Relaxed structures: Fm-3m Cu(111) on Pnma SnS(100)

6 cells of Cu(111) on 2 of SnS(100), with [1-21] along [001]; the film is strained by +4.7% and +1.2% in the plane and −1.9% along its normal. The learned potential PET-MAD placed the film on the substrate, for up to three pairs of terminations. DFT then relaxed up to 6 Å on each side of the interface, with the rest of the substrate held and the rest of the film rigid, and the same atoms of each slab alone.

The strained slab of Fm-3m Cu(111) alone (Cu36), relaxed in r2SCAN+rVV10:
36
Lattice="0 4.4259 0 -7.9245 0 0 0 0 23.04" pbc="T T F"
Cu -7.037 2.135 6.509
Cu -4.396 2.135 6.509
Cu -1.754 2.135 6.509
Cu -5.716 4.348 6.509
Cu -3.075 4.348 6.509
Cu -0.433 4.348 6.509
Cu -7.037 0.612 8.498
Cu -4.395 0.611 8.498
Cu -1.754 0.611 8.498
Cu -5.716 2.824 8.498
Cu -3.075 2.824 8.498
Cu -0.433 2.825 8.498
Cu -5.716 1.284 10.51
Cu -3.075 1.284 10.51
Cu -0.433 1.284 10.51
Cu -7.037 3.497 10.51
Cu -4.395 3.497 10.51
Cu -1.754 3.497 10.51
Cu -7.036 2.006 12.518
Cu -4.395 2.006 12.518
Cu -1.754 2.006 12.518
Cu -5.716 4.218 12.518
Cu -3.074 4.218 12.518
Cu -0.433 4.218 12.518
Cu -7.04 0.506 14.513
Cu -4.398 0.506 14.513
Cu -1.757 0.506 14.513
Cu -5.719 2.719 14.513
Cu -3.078 2.719 14.513
Cu -0.436 2.719 14.513
Cu -5.718 1.214 16.492
Cu -3.077 1.214 16.492
Cu -0.435 1.214 16.492
Cu -7.039 3.427 16.492
Cu -4.397 3.427 16.492
Cu -1.756 3.427 16.492
